Relaxed point defects in Cd4SeS3 (Pmn21)

Each is one defect in a periodic cell, named by the atoms that it adds and removes. Nearby atoms may have rearranged, and its site needn't be the most stable one. Unless it was free, the lattice is the bulk crystal's, which may come from another functional.

One interstitial Cu atom (Cd32CuS24Se8), relaxed in r2SCAN+rVV10 with the lattice free:
65
Lattice="8.3839 7.2519 6.8498 -0.0155 14.5221 13.6992 -16.7674 -14.5054 0.0012" pbc="T T T"
S -14.68 -12.082 0.78
S -6.298 -4.84 0.797
Cd -6.253 -4.823 3.342
Cd 2.146 2.461 3.313
Cd -12.388 -8.54 3.353
Cd -4.197 -1.198 3.466
S -14.672 -9.598 4.234
Se -8.411 -6.061 4.222
S -6.287 -2.439 4.21
Se -0.004 1.239 4.225
Cd -10.459 -2.453 6.735
Cd -6.35 -2.457 6.748
Cd -12.584 -5.966 6.808
Cd -4.201 1.302 6.753
Cd -2.063 4.811 6.783
Cd 2.04 4.796 6.799
Cd -8.391 -6.068 6.874
Cd -0.005 1.185 6.875
S -14.688 -4.818 7.649
S -10.477 -4.825 7.638
S -8.403 -1.242 7.609
Se -4.178 -1.209 7.59
S -6.308 2.445 7.6
S -2.102 2.418 7.634
S -0.012 6.008 7.659
Se 4.197 6.043 7.664
Cd -8.525 -1.346 10.124
Cd -6.26 2.606 10.115
Cd -2.164 2.449 10.167
Cd -0.012 5.933 10.202
Cd 2.138 9.701 10.188
Cd 6.21 9.686 10.176
Cd -12.599 -1.164 10.29
Cd -4.198 6.118 10.301
S -2.136 4.826 11.05
S -14.667 -2.421 11.053
S -10.55 -2.445 11.088
Cu -6.241 -0.021 11.064
Se -8.389 1.2 11.095
S -4.258 1.2 11.089
S -6.296 4.905 11.086
Se 0.002 8.427 11.064
S 4.175 8.477 11.064
Cd -12.587 1.306 13.615
Cd -10.416 4.803 13.58
Cd -6.347 4.816 13.632
Cd -4.212 8.563 13.611
Cd -2.049 12.075 13.643
Cd 2.032 12.09 13.587
Cd -0.012 8.438 13.711
Cd -8.393 1.181 13.773
S -10.484 2.434 14.488
S -8.398 6.035 14.488
Se -4.196 6.073 14.494
S -2.095 9.677 14.477
S -0.003 13.293 14.499
Se 4.176 13.325 14.501
Cd -8.361 5.981 17.024
Cd -2.205 9.732 17.003
Cd -0.017 13.274 17.041
Cd 6.248 16.929 17.026
S -10.413 4.792 17.944
S -4.213 8.5 17.921
S -2.103 12.099 17.895
S 4.173 15.789 17.919
